Relaxed structures: Ti3C2O

In Ti3C2O, every C atom was replaced by B, N or Si. Each began in the structure of Ti3C2O, and the atoms and the lattice relaxed within its symmetry.

Ti3C2O (C2/m), relaxed in r2SCAN:
{"group": "C2/m", "cell": {"a": 5.275, "b": 9.125, "c": 5.298, "beta": 109.5}, "sites": [["C", "2a", 0, 0, 0], ["C", "2d", 0, 0.5, 0.5], ["C", "4g", 0, 0.3333, 0], ["O", "4h", 0, 0.166, 0.5], ["Ti", "4i", 0.2361, 0.5, 0.2437], ["Ti", "8j", 0.2488, 0.3388, 0.764]]}

Ti3C2O (C2/m), relaxed in PBEsol:
{"group": "C2/m", "cell": {"a": 5.235, "b": 9.059, "c": 5.258, "beta": 109.49}, "sites": [["C", "2a", 0, 0, 0], ["C", "2d", 0, 0.5, 0.5], ["C", "4g", 0, 0.3333, 0], ["O", "4h", 0, 0.1662, 0.5], ["Ti", "4i", 0.2378, 0.5, 0.2439], ["Ti", "8j", 0.249, 0.3381, 0.7624]]}

Ti3C2O (C2/m), relaxed in r2SCAN+D3(BJ)-ATM:
{"group": "C2/m", "cell": {"a": 5.26, "b": 9.102, "c": 5.284, "beta": 109.49}, "sites": [["C", "2a", 0, 0, 0], ["C", "2d", 0, 0.5, 0.5], ["C", "4g", 0, 0.3333, 0], ["O", "4h", 0, 0.1661, 0.5], ["Ti", "4i", 0.2364, 0.5, 0.2438], ["Ti", "8j", 0.2488, 0.3387, 0.7637]]}

Ti3C2O (C2/m), relaxed in HSE06:
{"group": "C2/m", "cell": {"a": 5.247, "b": 9.076, "c": 5.27, "beta": 109.52}, "sites": [["C", "2a", 0, 0, 0], ["C", "2d", 0, 0.5, 0.5], ["C", "4g", 0, 0.3332, 0], ["O", "4h", 0, 0.1658, 0.5], ["Ti", "4i", 0.2354, 0.5, 0.2438], ["Ti", "8j", 0.2487, 0.3391, 0.7648]]}

Ti3C2O (C2/m), relaxed in HSE12s:
{"group": "C2/m", "cell": {"a": 5.233, "b": 9.053, "c": 5.255, "beta": 109.52}, "sites": [["C", "2a", 0, 0, 0], ["C", "2d", 0, 0.5, 0.5], ["C", "4g", 0, 0.3331, 0], ["O", "4h", 0, 0.1658, 0.5], ["Ti", "4i", 0.2354, 0.5, 0.2439], ["Ti", "8j", 0.2487, 0.3391, 0.7648]]}

Ti3B2O (C2/m), relaxed in PBEsol:
{"group": "C2/m", "cell": {"a": 5.353, "b": 9.284, "c": 5.389, "beta": 109.43}, "sites": [["B", "2a", 0, 0, 0], ["B", "2d", 0, 0.5, 0.5], ["B", "4g", 0, 0.3339, 0], ["O", "4h", 0, 0.1659, 0.5], ["Ti", "4i", 0.2443, 0, 0.7482], ["Ti", "8j", 0.2483, 0.1695, 0.2528]]}

Ti3B2O (C2/m), relaxed in r2SCAN+D3(BJ)-ATM:
{"group": "C2/m", "cell": {"a": 5.38, "b": 9.327, "c": 5.416, "beta": 109.37}, "sites": [["B", "2a", 0, 0, 0], ["B", "2d", 0, 0.5, 0.5], ["B", "4g", 0, 0.3335, 0], ["O", "4h", 0, 0.1658, 0.5], ["Ti", "4i", 0.2462, 0, 0.7495], ["Ti", "8j", 0.2482, 0.1687, 0.2513]]}

Ti3B2O (C2/m), relaxed in HSE12s:
{"group": "C2/m", "cell": {"a": 5.364, "b": 9.3, "c": 5.39, "beta": 109.37}, "sites": [["B", "2a", 0, 0, 0], ["B", "2d", 0, 0.5, 0.5], ["B", "4g", 0, 0.3328, 0], ["O", "4h", 0, 0.1653, 0.5], ["Ti", "4i", 0.2468, 0, 0.75], ["Ti", "8j", 0.2479, 0.1684, 0.2505]]}

Ti3N2O (C2/m), relaxed in r2SCAN:
{"group": "C2/m", "cell": {"a": 5.204, "b": 9.044, "c": 5.202, "beta": 109.52}, "sites": [["N", "2a", 0, 0, 0], ["N", "2d", 0, 0.5, 0.5], ["N", "4g", 0, 0.3288, 0], ["O", "4h", 0, 0.1672, 0.5], ["Ti", "4i", 0.2316, 0.5, 0.2306], ["Ti", "8j", 0.2499, 0.3399, 0.7706]]}

Ti3N2O (C2/m), relaxed in PBEsol:
{"group": "C2/m", "cell": {"a": 5.167, "b": 8.973, "c": 5.17, "beta": 109.5}, "sites": [["N", "2a", 0, 0, 0], ["N", "2d", 0, 0.5, 0.5], ["N", "4g", 0, 0.3297, 0], ["O", "4h", 0, 0.1673, 0.5], ["Ti", "4i", 0.2334, 0.5, 0.2321], ["Ti", "8j", 0.2496, 0.1606, 0.23]]}

Ti3N2O (C2/m), relaxed in r2SCAN+D3(BJ)-ATM:
{"group": "C2/m", "cell": {"a": 5.191, "b": 9.02, "c": 5.189, "beta": 109.52}, "sites": [["N", "2a", 0, 0, 0], ["N", "2d", 0, 0.5, 0.5], ["N", "4g", 0, 0.3288, 0], ["O", "4h", 0, 0.1672, 0.5], ["Ti", "4i", 0.2319, 0.5, 0.2308], ["Ti", "8j", 0.2499, 0.3398, 0.7703]]}

Ti3N2O (C2/m), relaxed in HSE12s:
{"group": "C2/m", "cell": {"a": 5.161, "b": 8.983, "c": 5.15, "beta": 109.6}, "sites": [["N", "2a", 0, 0, 0], ["N", "2d", 0, 0.5, 0.5], ["N", "4g", 0, 0.3277, 0], ["O", "4h", 0, 0.1675, 0.5], ["Ti", "4i", 0.2293, 0.5, 0.2276], ["Ti", "8j", 0.2499, 0.1602, 0.2279]]}

Ti3Si2O (C2/m), unstable to distortion according to a learned potential, relaxed in PBEsol:
{"group": "C2/m", "cell": {"a": 5.873, "b": 9.624, "c": 6.022, "beta": 107.91}, "sites": [["O", "4h", 0, 0.1715, 0.5], ["Si", "2a", 0, 0, 0], ["Si", "2d", 0, 0.5, 0.5], ["Si", "4g", 0, 0.3748, 0], ["Ti", "4i", 0.181, 0, 0.683], ["Ti", "8j", 0.2317, 0.1885, 0.2737]]}

Ti3Si2O (C2/m), unstable to distortion according to a learned potential, relaxed in r2SCAN+D3(BJ)-ATM:
{"group": "C2/m", "cell": {"a": 5.913, "b": 9.728, "c": 6.005, "beta": 108.54}, "sites": [["O", "4h", 0, 0.1722, 0.5], ["Si", "2a", 0, 0, 0], ["Si", "2d", 0, 0.5, 0.5], ["Si", "4g", 0, 0.3742, 0], ["Ti", "4i", 0.1831, 0, 0.684], ["Ti", "8j", 0.236, 0.1876, 0.2642]]}

Ti3Si2O (C2/m), unstable to distortion according to a learned potential, relaxed in HSE06:
{"group": "C2/m", "cell": {"a": 5.936, "b": 9.75, "c": 6.002, "beta": 109.36}, "sites": [["O", "4h", 0, 0.1719, 0.5], ["Si", "2a", 0, 0, 0], ["Si", "2d", 0, 0.5, 0.5], ["Si", "4g", 0, 0.3728, 0], ["Ti", "4i", 0.1834, 0, 0.683], ["Ti", "8j", 0.2418, 0.1882, 0.2596]]}

Ti3Si2O (C2/m), unstable to distortion according to a learned potential, relaxed in HSE12s:
{"group": "C2/m", "cell": {"a": 5.93, "b": 9.745, "c": 6.003, "beta": 109.82}, "sites": [["O", "4h", 0, 0.1721, 0.5], ["Si", "2a", 0, 0, 0], ["Si", "2d", 0, 0.5, 0.5], ["Si", "4g", 0, 0.3724, 0], ["Ti", "4i", 0.1831, 0, 0.6826], ["Ti", "8j", 0.245, 0.1884, 0.2582]]}

Ti3N2O (C2/m), held on the lattice of Ti3C2O, relaxed in r2SCAN:
{"group": "C2/m", "cell": {"a": 5.275, "b": 9.126, "c": 5.299, "beta": 109.5}, "sites": [["N", "2a", 0, 0, 0], ["N", "2d", 0, 0.5, 0.5], ["N", "4g", 0, 0.3287, 0], ["O", "4h", 0, 0.1671, 0.5], ["Ti", "4i", 0.2304, 0.5, 0.2299], ["Ti", "8j", 0.2494, 0.3403, 0.7726]]}

Ti3N2O (C2/m), held on the lattice of Ti3C2O, relaxed in PBEsol:
{"group": "C2/m", "cell": {"a": 5.235, "b": 9.059, "c": 5.258, "beta": 109.49}, "sites": [["N", "2a", 0, 0, 0], ["N", "2d", 0, 0.5, 0.5], ["N", "4g", 0, 0.3297, 0], ["O", "4h", 0, 0.1671, 0.5], ["Ti", "4i", 0.2321, 0.5, 0.2313], ["Ti", "8j", 0.2499, 0.1601, 0.228]]}

Ti3N2O (C2/m), held on the lattice of Ti3C2O, relaxed in r2SCAN+D3(BJ)-ATM:
{"group": "C2/m", "cell": {"a": 5.26, "b": 9.102, "c": 5.284, "beta": 109.49}, "sites": [["N", "2a", 0, 0, 0], ["N", "2d", 0, 0.5, 0.5], ["N", "4g", 0, 0.3288, 0], ["O", "4h", 0, 0.1671, 0.5], ["Ti", "4i", 0.2307, 0.5, 0.2301], ["Ti", "8j", 0.2495, 0.3402, 0.7722]]}

Ti3N2O (C2/m), held on the lattice of Ti3C2O, relaxed in HSE12s:
{"group": "C2/m", "cell": {"a": 5.233, "b": 9.053, "c": 5.255, "beta": 109.52}, "sites": [["N", "2a", 0, 0, 0], ["N", "2d", 0, 0.5, 0.5], ["N", "4g", 0, 0.3276, 0], ["O", "4h", 0, 0.1675, 0.5], ["Ti", "4i", 0.2272, 0.5, 0.2267], ["Ti", "8j", 0.2497, 0.3399, 0.7746]]}
